Relaxed crystal structures

Ag2Fe2ZrO5 (P63/mmc), relaxed in r2SCAN+U:
{"group": "P6_3/mmc", "cell": {"a": 3.137, "c": 30.663}, "sites": [["Ag", "4f", "1/3", "2/3", 0.6105], ["Fe", "4e", 0, 0, 0.209], ["Zr", "2a", 0, 0, 0], ["O", "2c", "1/3", "2/3", 0.25], ["O", "4f", "1/3", "2/3", 0.5372], ["O", "4f", "1/3", "2/3", 0.6799]]}

Ag2Fe2ZrO5 (P-1), relaxed in r2SCAN+U:
{"group": "P-1", "cell": {"a": 5.125, "b": 5.462, "c": 35.019, "alpha": 90.22, "beta": 89.71, "gamma": 89.92}, "sites": [["O", "2i", 0.3156, 0.3505, 0.0095], ["O", "2i", 0.1837, 0.8504, 0.0095], ["Zr", "2i", 0.0364, 0.1679, 0.0399], ["Zr", "2i", 0.4612, 0.6678, 0.0399], ["O", "2i", 0.7458, 0.3985, 0.064], ["O", "2i", 0.7498, 0.8988, 0.064], ["O", "2i", 0.2326, 0.4472, 0.0806], ["O", "2i", 0.2619, 0.9472, 0.0806], ["Zr", "2i", 0.9602, 0.6931, 0.1055], ["Zr", "2i", 0.5327, 0.1929, 0.1054], ["O", "2i", 0.6436, 0.5429, 0.1295], ["O", "2i", 0.8474, 0.0425, 0.1297], ["O", "2i", 0.3473, 0.2024, 0.1623], ["O", "2i", 0.1418, 0.7024, 0.1624], ["Fe", "2i", 0.4771, 0.5579, 0.1777], ["Fe", "2i", 0.0119, 0.0591, 0.1777], ["O", "2i", 0.7994, 0.328, 0.1989], ["O", "2i", 0.687, 0.8269, 0.1992], ["Fe", "2i", 0.5027, 0.1056, 0.2192], ["Fe", "2i", -0.0175, 0.6066, 0.2189], ["O", "2i", 0.3303, 0.4608, 0.23], ["O", "2i", 0.153, 0.9609, 0.2301], ["O", "2i", 0.8322, 0.627, 0.2696], ["O", "2i", 0.6512, 0.1323, 0.2693], ["Fe", "2i", -0.0083, 0.9926, 0.2812], ["Fe", "2i", 0.4832, 0.4832, 0.2814], ["O", "2i", 0.2906, 0.7578, 0.3051], ["O", "2i", 0.1879, 0.2611, 0.3047], ["Fe", "2i", -0.0298, 0.5462, 0.3212], ["Fe", "2i", 0.4984, 0.0392, 0.3244], ["O", "2i", 0.8268, 0.876, 0.333], ["O", "2i", 0.654, 0.3779, 0.3336], ["Ag", "2i", 0.7848, 0.3683, 0.3975], ["Ag", "2i", 0.7856, 0.8688, 0.398], ["Ag", "2i", 0.285, 0.1169, 0.3981], ["Ag", "2i", 0.283, 0.6176, 0.3964], ["Ag", "2i", 0.0932, 0.3732, 0.4648], ["Ag", "2i", 0.0945, 0.8716, 0.466], ["Ag", "2i", 0.5962, 0.1224, 0.4659], ["Ag", "2i", 0.5962, 0.6233, 0.4662]]}

Ag2Fe2ZrO5 (P1), relaxed in r2SCAN+U:
{"group": "P1", "cell": {"a": 5.109, "b": 5.467, "c": 35.439, "alpha": 90.86, "beta": 89.87, "gamma": 90.03}, "sites": [["O", "1a", 0.316, 0.35, 0.0095], ["O", "1a", 0.1869, 0.85, 0.0095], ["Zr", "1a", 0.0401, 0.1681, 0.0409], ["Zr", "1a", 0.4617, 0.6681, 0.0408], ["O", "1a", 0.7449, 0.3977, 0.0633], ["O", "1a", 0.7563, 0.8976, 0.0632], ["O", "1a", 0.233, 0.4505, 0.08], ["O", "1a", 0.2676, 0.9506, 0.08], ["Zr", "1a", 0.9652, 0.7003, 0.1058], ["Zr", "1a", 0.5346, 0.2003, 0.1058], ["O", "1a", 0.6447, 0.5537, 0.1283], ["O", "1a", 0.8543, 0.0537, 0.1283], ["O", "1a", 0.3507, 0.215, 0.1603], ["O", "1a", 0.1472, 0.715, 0.1603], ["Fe", "1a", 0.4818, 0.5729, 0.1766], ["Fe", "1a", 0.0154, 0.0729, 0.1766], ["O", "1a", 0.8043, 0.3442, 0.1975], ["O", "1a", 0.6924, 0.8442, 0.1975], ["Fe", "1a", 0.5088, 0.1235, 0.2185], ["Fe", "1a", 0.9872, 0.6235, 0.2185], ["O", "1a", 0.338, 0.4766, 0.2273], ["O", "1a", 0.1577, 0.9766, 0.2273], ["O", "1a", 0.8412, 0.6507, 0.2683], ["O", "1a", 0.6531, 0.1508, 0.2683], ["Fe", "1a", 0.9999, 1.0106, 0.2788], ["Fe", "1a", 0.4939, 0.5106, 0.2788], ["O", "1a", 0.3016, 0.7883, 0.2993], ["O", "1a", 0.1918, 0.2883, 0.2993], ["Fe", "1a", 0.9938, 0.563, 0.322], ["Fe", "1a", 0.4988, 0.0631, 0.322], ["O", "1a", 0.8454, 0.9205, 0.331], ["O", "1a", 0.6469, 0.4204, 0.3311], ["O", "1a", 0.3406, 0.0909, 0.3713], ["O", "1a", 0.15, 0.5906, 0.3713], ["Fe", "1a", 0.4949, 0.4504, 0.3824], ["Fe", "1a", 0.9953, 0.95, 0.3824], ["O", "1a", 0.7995, 0.2273, 0.4024], ["O", "1a", 0.6897, 0.7283, 0.4022], ["Fe", "1a", 0.4932, 1.0029, 0.4249], ["Fe", "1a", 0.9961, 0.5022, 0.4249], ["O", "1a", 0.3414, 0.3591, 0.4351], ["O", "1a", 0.148, 0.8594, 0.435], ["O", "1a", 0.8341, 0.5303, 0.4731], ["O", "1a", 0.651, 1.0266, 0.4737], ["Fe", "1a", 0.9949, 0.8855, 0.4865], ["Fe", "1a", 0.4965, 0.3915, 0.4863], ["O", "1a", 0.2952, 0.6628, 0.5088], ["O", "1a", 0.1923, 0.1606, 0.509], ["Fe", "1a", 0.9873, 0.4448, 0.5287], ["Fe", "1a", 0.5059, 0.9494, 0.5268], ["O", "1a", 0.8269, 0.7809, 0.5368], ["O", "1a", 0.6573, 0.2804, 0.5366], ["Ag", "1a", 0.7161, 0.2695, 0.6012], ["Ag", "1a", 0.7171, 0.7691, 0.601], ["Ag", "1a", 0.2187, 1.0166, 0.6001], ["Ag", "1a", 0.2173, 0.5167, 0.6013], ["Ag", "1a", 0.0283, 0.2731, 0.6678], ["Ag", "1a", 0.0292, 0.7736, 0.6683], ["Ag", "1a", 0.5304, 1.0239, 0.6678], ["Ag", "1a", 0.5312, 0.5243, 0.6688], ["Ag", "1a", 0.3434, 0.28, 0.736], ["Ag", "1a", 0.3427, 0.7804, 0.7359], ["Ag", "1a", 0.8432, 1.0309, 0.7358], ["Ag", "1a", 0.8455, 0.5297, 0.7363], ["Ag", "1a", 0.6597, 0.2873, 0.8043], ["Ag", "1a", 0.6577, 0.7871, 0.8027], ["Ag", "1a", 0.1525, 1.036, 0.8028], ["Ag", "1a", 0.1511, 0.5367, 0.8034], ["O", "1a", 0.2873, 0.5338, 0.8668], ["O", "1a", 0.2214, 1.0335, 0.8671], ["Zr", "1a", 0.0653, 0.3163, 0.8977], ["Zr", "1a", 0.4419, 0.8157, 0.898], ["O", "1a", 0.7551, 0.5519, 0.9192], ["O", "1a", 0.7506, 0.0517, 0.9192], ["O", "1a", 0.2467, 0.5907, 0.9376], ["O", "1a", 0.2583, 0.0911, 0.9377], ["Zr", "1a", 0.9564, 0.8313, 0.9617], ["Zr", "1a", 0.5483, 0.331, 0.9617], ["O", "1a", 0.6845, 0.6473, 0.991], ["O", "1a", 0.8189, 0.1472, 0.991]]}

Ag2Fe2ZrO5 (C2/m), relaxed in r2SCAN+U:
{"group": "C2/m", "cell": {"a": 10.037, "b": 3.795, "c": 57.342, "beta": 88.23}, "sites": [["Fe", "4i", 0.8611, 0, 0.0101], ["Fe", "4i", 0.8487, 0, 0.0809], ["O", "4i", 0.3047, 0, 0.0127], ["O", "4i", 0.2932, 0, 0.0782], ["O", "4i", 0.0405, 0, 0.0209], ["O", "4i", 0.0319, 0, 0.07], ["Zr", "4i", 0.1805, 0, 0.0455], ["O", "4i", 0.76, 0, 0.0455], ["Fe", "4i", 0.1193, 0, 0.101], ["Fe", "4i", 0.1069, 0, 0.1718], ["O", "4i", 0.6748, 0, 0.1037], ["O", "4i", 0.6633, 0, 0.1692], ["O", "4i", 0.9361, 0, 0.1119], ["O", "4i", 0.9275, 0, 0.161], ["Zr", "4i", 0.7875, 0, 0.1364], ["O", "4i", 0.208, 0, 0.1364], ["Fe", "4i", 0.8291, 0, 0.192], ["Fe", "4i", 0.8169, 0, 0.263], ["O", "4i", 0.2727, 0, 0.1946], ["O", "4i", 0.2626, 0, 0.26], ["O", "4i", 0.0086, 0, 0.2029], ["O", "4i", -0.0004, 0, 0.2519], ["Zr", "4i", 0.1486, 0, 0.2274], ["O", "4i", 0.7278, 0, 0.2274], ["Fe", "4i", 0.0883, 0, 0.2826], ["Fe", "4i", 0.0544, 0, 0.3477], ["O", "4i", 0.6431, 0, 0.285], ["O", "4i", 0.6016, 0, 0.3477], ["O", "4i", 0.9056, 0, 0.2945], ["O", "4i", 0.872, 0, 0.3459], ["Zr", "4i", 0.7544, 0, 0.3186], ["O", "4i", 0.1777, 0, 0.3169], ["Ag", "4i", 0.7561, 0, 0.38], ["Ag", "4i", 0.0537, 0, 0.3959], ["Ag", "4i", 0.3549, 0, 0.4112], ["Ag", "4i", 0.656, 0, 0.4274], ["Ag", "4i", 0.9522, 0, 0.4435], ["Ag", "4i", 0.2524, 0, 0.4601], ["Ag", "4i", 0.5514, 0, 0.4755], ["Ag", "4i", 0.8515, 0, 0.492]]}

Ag2Fe2ZrO5 (P-1), relaxed in r2SCAN+U:
{"group": "P-1", "cell": {"a": 5.214, "b": 5.22, "c": 32.184, "alpha": 90.1, "beta": 90.28, "gamma": 119.91}, "sites": [["Ag", "2i", 0.0011, 0.1674, 0.036], ["Ag", "2i", 0.0104, 0.8406, 0.1061], ["Ag", "2i", 0.3306, 0.4975, 0.964], ["Ag", "2i", 0.3321, 0.8281, 0.894], ["Ag", "2i", 0.3363, 0.4984, 0.1059], ["Ag", "2i", 0.3357, 0.8345, 0.036], ["Fe", "2i", 0.003, 0.5022, 0.5594], ["Fe", "2i", 0.004, 0.5034, 0.6485], ["Fe", "2i", 0.3289, 0.1632, 0.3717], ["Fe", "2i", 0.3307, 0.1753, 0.699], ["Fe", "2i", 0.3328, 0.1666, 0.4903], ["Fe", "2i", 0.3366, 0.1688, 0.5793], ["Zr", "2i", 0.0083, 0.5045, 0.2127], ["Zr", "2i", 0.3252, 0.1612, 0.7978], ["Zr", "2i", 0.3412, 0.1739, 0.2794], ["O", "2i", 0.0006, 0.8141, 0.1762], ["O", "2i", 0.0052, 0.8094, 0.604], ["O", "2i", 0.0189, 0.8483, 0.7504], ["O", "2i", 0.0305, 0.1681, 0.5346], ["O", "2i", 0.0343, 0.8534, 0.3246], ["O", "2i", 0.3003, 0.8009, 0.3958], ["O", "2i", 0.3029, 0.812, 0.8239], ["O", "2i", 0.308, 0.5016, 0.6041], ["O", "2i", 0.3102, 0.4497, 0.3259], ["O", "2i", 0.3217, 0.4716, 0.7503], ["O", "2i", 0.3228, 0.5128, 0.1759], ["O", "2i", 0.3352, 0.8635, 0.5347], ["O", "2i", 0.3608, 0.528, 0.4653], ["O", "2i", 0.3655, 0.8285, 0.2512], ["O", "2i", 0.3667, 0.8232, 0.6742]]}

Ag2Fe2ZrO5 (P1), relaxed in r2SCAN+U:
{"group": "P1", "cell": {"a": 3.246, "b": 5.565, "c": 15.216, "alpha": 85.36, "beta": 88.9, "gamma": 88.91}, "sites": [["Ag", "1a", 0, 0, 0], ["Ag", "1a", 0.0022, 0.2153, 0.4076], ["Ag", "1a", 0.5012, 0.4877, 0.9913], ["Ag", "1a", 0.5034, 0.7169, 0.4081], ["Fe", "1a", 0.0153, 0.3573, 0.8013], ["Fe", "1a", 0.4959, 0.1027, 0.2034], ["Fe", "1a", 0.5071, 0.333, 0.6093], ["Fe", "1a", 0.567, 0.8555, 0.8267], ["Zr", "1a", 0.0118, 0.8349, 0.6167], ["Zr", "1a", 0.9946, 0.6007, 0.2005], ["O", "1a", 0.0181, 0.2617, 0.2702], ["O", "1a", 0.0306, 0.4832, 0.6786], ["O", "1a", 0.0319, 0.0356, 0.8615], ["O", "1a", 0.4858, 0.7318, 0.2719], ["O", "1a", 0.4998, 0.9545, 0.69], ["O", "1a", 0.5032, 0.5159, 0.8538], ["O", "1a", 0.5047, 0.4706, 0.1289], ["O", "1a", 0.5198, 0.7019, 0.5443], ["O", "1a", 0.9761, 0.9477, 0.1365], ["O", "1a", 0.9868, 0.1704, 0.5455]]}

Ag2Fe2ZrO5 (P1), relaxed in r2SCAN+U:
{"group": "P1", "cell": {"a": 5.269, "b": 5.885, "c": 32.929, "alpha": 89.89, "beta": 86.46, "gamma": 89.64}, "sites": [["Ag", "1a", 0, 0, 0], ["Ag", "1a", 0.0013, 0.5011, 0.0012], ["Ag", "1a", 0.2456, 0.0003, 0.209], ["Ag", "1a", 0.248, 0.4992, 0.2101], ["Ag", "1a", 0.2992, 0.9998, 0.0694], ["Ag", "1a", 0.3014, 0.5011, 0.0697], ["Ag", "1a", 0.4463, 0.7486, 0.1404], ["Ag", "1a", 0.45, 0.2488, 0.1408], ["Ag", "1a", 0.5, 0.7498, 0.9996], ["Ag", "1a", 0.5032, 0.2493, 0.0014], ["Ag", "1a", 0.7454, 0.7487, 0.2087], ["Ag", "1a", 0.7477, 0.2498, 0.2106], ["Ag", "1a", 0.798, 0.7512, 0.0694], ["Ag", "1a", 0.8013, 0.2509, 0.0698], ["Ag", "1a", 0.9467, 0.999, 0.1404], ["Ag", "1a", 0.9488, 0.4979, 0.1407], ["Fe", "1a", 0.0183, 0.7517, 0.304], ["Fe", "1a", 0.025, 0.2543, 0.3095], ["Fe", "1a", 0.0777, 0.5228, 0.6814], ["Fe", "1a", 0.1124, 0.0132, 0.6171], ["Fe", "1a", 0.1283, 0.5107, 0.5935], ["Fe", "1a", 0.1611, 0.0254, 0.5292], ["Fe", "1a", 0.2156, 0.7491, 0.9009], ["Fe", "1a", 0.2222, 0.2519, 0.9068], ["Fe", "1a", 0.5224, 0.0018, 0.3052], ["Fe", "1a", 0.5231, 0.5028, 0.3092], ["Fe", "1a", 0.5777, 0.2216, 0.6797], ["Fe", "1a", 0.6098, 0.7351, 0.6169], ["Fe", "1a", 0.6293, 0.2345, 0.5924], ["Fe", "1a", 0.6516, 0.7245, 0.53], ["Fe", "1a", 0.7146, 0.9974, 0.9008], ["Fe", "1a", 0.7163, 0.4974, 0.9049], ["Zr", "1a", 0.0297, 0.5537, 0.8191], ["Zr", "1a", 0.064, 0.0462, 0.7456], ["Zr", "1a", 0.1698, 0.5456, 0.4647], ["Zr", "1a", 0.2074, 0.0516, 0.3914], ["Zr", "1a", 0.5328, 0.1962, 0.8188], ["Zr", "1a", 0.5643, 0.7022, 0.7451], ["Zr", "1a", 0.6745, 0.2031, 0.4652], ["Zr", "1a", 0.7037, 0.696, 0.3914], ["O", "1a", 0.0043, 0.2722, 0.4277], ["O", "1a", 0.0065, 0.2273, 0.5723], ["O", "1a", 0.0238, 0.004, 0.9299], ["O", "1a", 0.0298, 0.7649, 0.4207], ["O", "1a", 0.0457, 0.5037, 0.9333], ["O", "1a", 0.2059, 0.2642, 0.7894], ["O", "1a", 0.2087, 0.5025, 0.2795], ["O", "1a", 0.2117, 0.9994, 0.2781], ["O", "1a", 0.2319, 0.7699, 0.7825], ["O", "1a", 0.2531, 0.7286, 0.6382], ["O", "1a", 0.2858, 0.2593, 0.6411], ["O", "1a", 0.3154, 0.4719, 0.8607], ["O", "1a", 0.3237, 0.2578, 0.4947], ["O", "1a", 0.3356, 0.7664, 0.5015], ["O", "1a", 0.343, 0.2416, 0.3433], ["O", "1a", 0.3902, 0.0044, 0.8671], ["O", "1a", 0.4013, 0.4806, 0.7081], ["O", "1a", 0.4132, 0.9902, 0.7152], ["O", "1a", 0.4213, 0.7853, 0.351], ["O", "1a", 0.4281, 0.9676, 0.5722], ["O", "1a", 0.4818, 0.5204, 0.5729], ["O", "1a", 0.5042, 0.4776, 0.4274], ["O", "1a", 0.5233, 0.7527, 0.9301], ["O", "1a", 0.5291, 0.2357, 0.9334], ["O", "1a", 0.5324, 0.9856, 0.4212], ["O", "1a", 0.704, 0.486, 0.7899], ["O", "1a", 0.7141, 0.7615, 0.2769], ["O", "1a", 0.7244, 0.239, 0.2798], ["O", "1a", 0.7311, 0.9769, 0.7826], ["O", "1a", 0.7548, 0.0127, 0.638], ["O", "1a", 0.81, 0.494, 0.6392], ["O", "1a", 0.8179, 0.2717, 0.8599], ["O", "1a", 0.8218, 0.4912, 0.495], ["O", "1a", 0.8362, 0.9808, 0.5028], ["O", "1a", 0.8559, 0.5088, 0.343], ["O", "1a", 0.8938, 0.2677, 0.7088], ["O", "1a", 0.9014, 0.7563, 0.8662], ["O", "1a", 0.9147, 0.7579, 0.7158], ["O", "1a", 0.9182, 0.9761, 0.3493], ["O", "1a", 0.9279, 0.755, 0.5721]]}
